Relaxed structures: Fm-3m KF(100) on P-1 HfZrO4(001) [baddeleyite (001)]

2 cells of KF(100) on 1 of HfZrO4(001), with [010] along [100]; the film is strained by −1.6% and −3.0% in the plane and +1.0% along its normal. The learned potential PET-MAD placed the film on the substrate, for up to three pairs of terminations. DFT then relaxed up to 6 Å on each side of the interface, with the rest of the substrate held and the rest of the film rigid, and the same atoms of each slab alone.

The interface (14 F, 8 Hf, 14 K, 32 O and 8 Zr atoms), relaxed in r2SCAN+rVV10:
76
Lattice="5.1182 0 0 0.0125 5.1936 0 0 0 51.84" pbc="T T F"
O 2.811 3.72 6.575
O 5.106 1.075 6.918
Zr 1.569 5.01 7.471
Hf 3.939 2.479 7.752
O 0.357 3.677 8.233
O 2.361 1.356 8.641
O 2.75 3.999 9.145
O 4.689 1.725 9.681
Hf 1.266 2.856 10.056
Zr 3.507 0.26 10.438
O 0.067 4.308 10.802
O 1.918 1.36 11.397
O 2.393 3.861 11.707
O 4.216 0.894 12.393
Zr 0.838 4.999 12.668
Hf 3.048 2.41 13.096
O 4.775 3.48 13.373
O 1.483 1.296 14.077
O 1.979 3.943 14.293
O 3.805 1.758 14.996
Hf 0.415 2.828 15.273
Zr 2.624 0.239 15.701
O 4.364 4.344 15.976
O 1.045 1.368 16.689
O 1.555 3.859 16.905
O 3.354 0.883 17.617
Zr 5.094 4.988 17.892
Hf 2.185 2.399 18.32
O 3.913 3.469 18.597
O 0.621 1.284 19.301
O 1.117 3.932 19.517
O 2.943 1.747 20.22
Hf 4.67 2.817 20.497
Zr 1.762 0.228 20.925
O 3.502 4.333 21.2
O 0.195 1.356 21.893
O 0.688 3.852 22.179
O 2.501 0.874 22.831
Zr 4.223 4.97 23.139
Hf 1.32 2.363 23.539
O 3.069 3.434 23.809
O 4.936 1.228 24.462
O 0.29 3.898 24.916
O 2.159 1.623 25.437
Hf 3.775 2.781 25.735
Zr 0.984 0.231 26.195
O 2.789 4.299 26.545
O 4.862 1.682 26.999
F 0.909 4.987 28.307
K 3.478 0.042 28.95
K 0.855 2.553 29.16
F 3.382 2.64 29.517
F 0.878 2.556 31.924
K 0.908 5.155 31.931
F 3.469 5.188 31.896
K 3.44 2.587 31.973
K 0.894 2.571 34.594
F 3.453 2.571 34.594
F 0.9 5.168 34.594
K 3.46 5.168 34.594
F 0.894 2.571 37.259
K 3.453 2.571 37.259
K 0.9 5.168 37.259
F 3.46 5.168 37.259
K 0.894 2.571 39.925
F 3.453 2.571 39.925
F 0.9 5.168 39.925
K 3.46 5.168 39.925
F 0.9 2.577 42.6
K 3.462 2.579 42.592
K 0.909 5.176 42.592
F 3.465 5.174 42.6
F 3.452 2.571 45.239
F 0.899 5.167 45.239
K 0.893 2.571 45.262
K 3.459 5.168 45.262

The strained slab of Fm-3m KF(100) alone (14 F and 14 K atoms), relaxed in r2SCAN+rVV10:
28
Lattice="5.1182 0 0 0.0125 5.1936 0 0 0 30.24" pbc="T T F"
K 0.905 2.576 7.118
F 3.463 2.576 7.135
F 0.91 5.172 7.135
K 3.47 5.173 7.118
F 0.904 2.576 9.784
K 3.464 2.576 9.789
K 0.911 5.173 9.789
F 3.47 5.173 9.784
K 0.905 2.576 12.454
F 3.464 2.576 12.454
F 0.911 5.172 12.454
K 3.471 5.172 12.454
F 0.905 2.576 15.119
K 3.464 2.576 15.119
K 0.911 5.172 15.119
F 3.471 5.172 15.119
K 0.905 2.576 17.785
F 3.464 2.576 17.785
F 0.911 5.172 17.785
K 3.471 5.172 17.785
F 0.911 2.581 20.46
K 3.473 2.583 20.452
K 0.92 5.18 20.452
F 3.476 5.178 20.46
K 0.904 2.576 23.122
F 3.463 2.575 23.099
F 0.91 5.172 23.099
K 3.47 5.172 23.122

The interface (14 F, 8 Hf, 14 K, 32 O and 8 Zr atoms), relaxed in r2SCAN+rVV10:
76
Lattice="5.1182 0 0 0.0125 5.1936 0 0 0 51.84" pbc="T T F"
O 3.239 4.133 6.577
O 0.469 1.612 6.897
Hf 2.005 2.866 7.501
Zr 4.379 0.219 7.706
O 0.769 4.178 8.241
O 2.803 1.336 8.637
O 3.156 3.843 9.159
O 5.11 0.973 9.677
Zr 1.675 5.004 10.07
Hf 3.931 2.415 10.453
O 0.477 3.546 10.817
O 2.356 1.329 11.404
O 2.816 3.974 11.72
O 4.668 1.769 12.392
Hf 1.277 2.839 12.669
Zr 3.487 0.25 13.097
O 0.108 4.355 13.372
O 1.907 1.379 14.084
O 2.418 3.871 14.3
O 4.216 0.894 15.012
Zr 0.838 4.999 15.287
Hf 3.048 2.41 15.715
O 4.775 3.48 15.992
O 1.483 1.296 16.696
O 1.979 3.943 16.912
O 3.805 1.758 17.616
Hf 0.415 2.828 17.893
Zr 2.624 0.239 18.32
O 4.364 4.344 18.596
O 1.045 1.368 19.308
O 1.555 3.859 19.524
O 3.354 0.883 20.236
Zr 5.094 4.988 20.511
Hf 2.185 2.399 20.939
O 3.913 3.469 21.216
O 0.63 1.28 21.901
O 1.112 3.931 22.186
O 2.948 1.747 22.834
Hf 4.653 2.827 23.137
Zr 1.76 0.249 23.545
O 3.523 4.359 23.816
O 0.252 1.403 24.474
O 0.729 3.883 24.93
O 2.586 0.989 25.45
Zr 4.207 5.005 25.774
Hf 1.408 2.372 26.184
O 3.188 3.48 26.552
O 0.18 0.932 27.011
F 1.293 2.848 28.266
K 3.888 2.558 28.94
K 1.265 0.057 29.164
F 3.803 5.154 29.513
F 1.275 0.049 31.93
K 1.299 2.644 31.937
F 3.859 2.609 31.9
K 3.836 0.016 31.97
K 1.285 0.033 34.595
F 3.844 0.033 34.595
F 1.291 2.629 34.595
K 3.85 2.629 34.595
F 1.285 0.033 37.261
K 3.844 0.033 37.261
K 1.291 2.629 37.261
F 3.85 2.629 37.261
K 1.285 0.033 39.926
F 3.844 0.033 39.926
F 1.291 2.629 39.926
K 3.85 2.629 39.926
F 1.291 0.038 42.602
K 3.853 0.04 42.593
K 1.3 2.637 42.593
F 3.856 2.635 42.602
F 3.843 0.032 45.24
F 1.29 2.628 45.24
K 1.284 0.033 45.263
K 3.85 2.629 45.263
